Relaxed surfaces of NiCo2Mn3 (P-3m1)

Miller indices refer to the conventional cell with roughly a = 4.1 Å, c = 5.0 Å. A slab's termination, or an adsorbate's site, needn't be the most stable one. Unless it was free, the lattice is the bulk crystal's, which may come from another functional.

A (10-12) slab (12 Co, 18 Mn and 6 Ni atoms, net moment 87.2 μB), relaxed in r2SCAN:
36
Lattice="4.0551 0 0 0 8.6031 0 0 0 24.459" pbc="T T F"
Co 0 0.02 7.105
Co 0 5.73 7.085
Mn 2.028 1.463 7.162
Ni 0 2.872 7.182
Mn 2.028 4.296 7.195
Mn 2.028 7.167 7.208
Mn 0 7.162 9.146
Ni 2.028 0.008 9.176
Mn 0 1.443 9.191
Co 2.028 2.866 9.18
Mn 0 4.316 9.17
Co 2.028 5.747 9.185
Mn 2.028 1.438 11.223
Co 0 2.877 11.215
Mn 2.028 4.293 11.203
Ni 0 5.74 11.206
Mn 2.028 7.185 11.24
Co 0 8.601 11.199
Mn 0 1.425 13.219
Co 2.028 5.732 13.244
Mn 0 7.171 13.236
Co 2.028 0.008 13.26
Ni 2.028 2.869 13.253
Mn 0 4.316 13.256
Mn 2.028 1.448 15.313
Co 0 2.863 15.274
Mn 2.028 4.293 15.289
Co 0 5.743 15.279
Mn 2.028 7.166 15.268
Ni 0 8.601 15.283
Mn 0 1.442 17.251
Mn 0 4.313 17.264
Ni 2.028 5.737 17.277
Mn 0 7.147 17.297
Co 2.028 2.88 17.374
Co 2.028 8.59 17.354

A (11-20) slab (12 Co, 18 Mn and 6 Ni atoms, net moment 86.8 μB), relaxed in r2SCAN:
36
Lattice="4.9682 0 0 0 7.0236 0 0 0 24.4176" pbc="T T F"
Co 1.655 1.167 7.087
Co 3.313 5.856 7.087
Mn 4.141 1.183 7.165
Ni 0 3.512 7.179
Mn 2.484 3.512 7.163
Mn 0.827 5.84 7.165
Mn 2.484 0 9.144
Ni 0 0 9.161
Mn 0.857 2.335 9.156
Co 3.321 2.337 9.159
Co 1.647 4.687 9.159
Mn 4.111 4.689 9.156
Co 1.644 1.168 11.19
Mn 4.115 1.173 11.201
Ni 0 3.512 11.186
Mn 2.484 3.512 11.198
Mn 0.854 5.851 11.201
Co 3.324 5.855 11.19
Ni 0 0 13.231
Mn 2.484 0 13.219
Mn 0.854 2.339 13.216
Co 3.324 2.343 13.228
Co 1.644 4.68 13.228
Mn 4.115 4.685 13.216
Co 1.647 1.175 15.259
Mn 4.111 1.177 15.262
Ni 0 3.512 15.256
Mn 2.484 3.512 15.274
Mn 0.857 5.846 15.262
Co 3.321 5.848 15.259
Ni 0 0 17.239
Mn 2.484 0 17.255
Mn 0.827 2.328 17.252
Co 3.313 2.344 17.331
Co 1.655 4.679 17.331
Mn 4.141 4.695 17.252

A (0001) slab (12 Co, 18 Mn and 6 Ni atoms, net moment 85.9 μB), relaxed in r2SCAN:
36
Lattice="4.0551 0 0 0 7.0236 0 0 0 29.1846" pbc="T T F"
Ni 0 0.018 7.252
Mn 2.028 1.2 7.993
Mn 0 4.657 7.966
Co 2.028 5.89 8.708
Co 0 2.302 8.778
Mn 2.028 3.523 9.647
Mn 0 7.012 9.642
Co 0 4.675 10.432
Co 2.028 1.177 10.459
Mn 2.028 5.857 11.243
Mn 0 2.338 11.258
Ni 2.028 3.514 12.104
Ni 0 7.022 12.108
Mn 2.028 1.17 12.964
Mn 0 4.684 12.955
Co 0 2.342 13.755
Co 2.028 5.852 13.753
Mn 2.028 3.514 14.592
Mn 0 7.021 14.592
Co 2.028 1.17 15.43
Co 0 4.683 15.431
Mn 0 2.342 16.22
Mn 2.028 5.852 16.23
Ni 2.028 3.513 17.076
Ni 0 7.022 17.081
Mn 2.028 1.173 17.926
Mn 0 4.678 17.941
Co 0 2.335 18.725
Co 2.028 5.86 18.753
Mn 2.028 3.524 19.543
Mn 0 7.013 19.538
Co 2.028 1.21 20.407
Co 0 4.645 20.477
Mn 0 2.312 21.192
Mn 2.028 5.878 21.219
Ni 2.028 3.494 21.932

A (01-11) slab (8 Co, 12 Mn and 4 Ni atoms, net moment 57.9 μB), relaxed in r2SCAN with the first 12 atoms held:
24
Lattice="4.0551 0 0 -2.0275 6.0841 0 0 0 24.3366" pbc="T T F"
Co 0 0.007 10.008
Ni 2.028 2.027 10.014
Co 0 4.047 10.019
Mn 2.028 4.074 11.434
Mn 0 6.083 11.447
Mn 0 2.007 11.461
Co 2.028 2.034 12.875
Ni 0 4.054 12.881
Co 2.028 6.074 12.887
Mn 2.028 0.017 14.301
Mn 0 2.026 14.315
Mn 2.028 4.034 14.329
Co 2.028 2.193 7.075
Co 0 3.865 7.065
Ni 0 0.021 7.164
Mn 0 2.023 8.58
Mn 2.028 4.08 8.579
Mn 0 6.063 8.563
Co 2.028 2.015 15.783
Co 0 4.067 15.778
Ni 2.028 6.08 15.776
Mn 0 2.047 17.192
Mn 2.028 4.035 17.191
Mn 0 6.081 17.207

A (10-13) slab (28 Co, 42 Mn and 14 Ni atoms, net moment 206.1 μB), relaxed in r2SCAN:
84
Lattice="8.1101 0 0 2.0275 11.648 0 0 0 24.7651" pbc="T T F"
Ni 2.026 11.641 7.272
Mn 2.071 1.362 7.428
Mn 6.038 1.362 7.429
Co 8.111 2.763 7.569
Co 4.054 2.913 7.573
Mn 2 4.206 7.912
Mn 6.109 4.204 7.914
Co 4.056 5.658 8.095
Co 8.109 5.677 8.092
Mn 2.031 7.095 8.382
Mn 6.078 7.092 8.39
Ni 4.05 8.487 8.663
Ni 8.115 8.483 8.665
Mn 6.084 9.928 8.878
Mn 2.026 9.879 8.964
Co 4.018 11.244 9.098
Co 8.147 11.247 9.101
Mn 4.055 1.06 9.391
Mn 8.109 1.063 9.398
Co 2.034 2.463 9.624
Co 6.076 2.463 9.628
Mn 4.055 3.882 9.84
Mn 8.11 3.872 9.832
Ni 2.025 5.303 10.111
Ni 6.085 5.3 10.113
Mn 4.058 6.716 10.385
Mn 8.107 6.716 10.387
Co 2.027 8.109 10.638
Co 6.083 8.127 10.616
Mn 4.059 9.533 10.893
Mn 8.106 9.535 10.894
Co 6.083 10.945 11.129
Co 2.027 10.948 11.165
Mn 2.026 0.687 11.354
Mn 6.084 0.692 11.366
Ni 4.055 2.119 11.616
Ni 8.111 2.123 11.626
Mn 2.028 3.542 11.888
Mn 6.083 3.54 11.897
Co 4.056 4.943 12.118
Co 8.11 4.941 12.115
Mn 2.028 6.355 12.383
Mn 6.083 6.355 12.383
Co 8.109 7.767 12.647
Co 4.056 7.769 12.65
Mn 2.027 9.167 12.877
Mn 6.083 9.17 12.868
Ni 4.054 10.587 13.139
Ni 8.111 10.591 13.149
Mn 4.054 0.37 13.399
Mn 8.111 0.374 13.411
Co 2.028 1.761 13.6
Co 6.082 1.765 13.637
Mn 4.059 3.174 13.871
Mn 8.106 3.176 13.872
Co 2.028 4.601 14.128
Co 6.082 4.583 14.149
Mn 4.058 5.994 14.378
Mn 8.108 5.994 14.38
Ni 2.03 7.407 14.654
Ni 6.081 7.41 14.652
Mn 4.055 8.837 14.933
Mn 8.11 8.828 14.925
Co 2.021 10.247 15.141
Co 6.089 10.247 15.137
Mn 2.028 -0.001 15.367
Mn 6.082 0.002 15.374
Co 4.018 1.463 15.664
Co 8.148 1.466 15.667
Mn 2.029 2.831 15.801
Mn 6.081 2.782 15.887
Ni 4.05 4.227 16.101
Ni 8.115 4.223 16.103
Mn 2.024 5.614 16.383
Mn 6.087 5.618 16.375
Co 4.056 7.033 16.674
Co 8.109 7.052 16.67
Mn 2.055 8.504 16.853
Mn 6.056 8.506 16.851
Co 8.111 9.797 17.192
Co 4.055 9.947 17.196
Mn 1.984 11.348 17.337
Mn 6.128 11.348 17.336
Ni 2.029 1.069 17.493
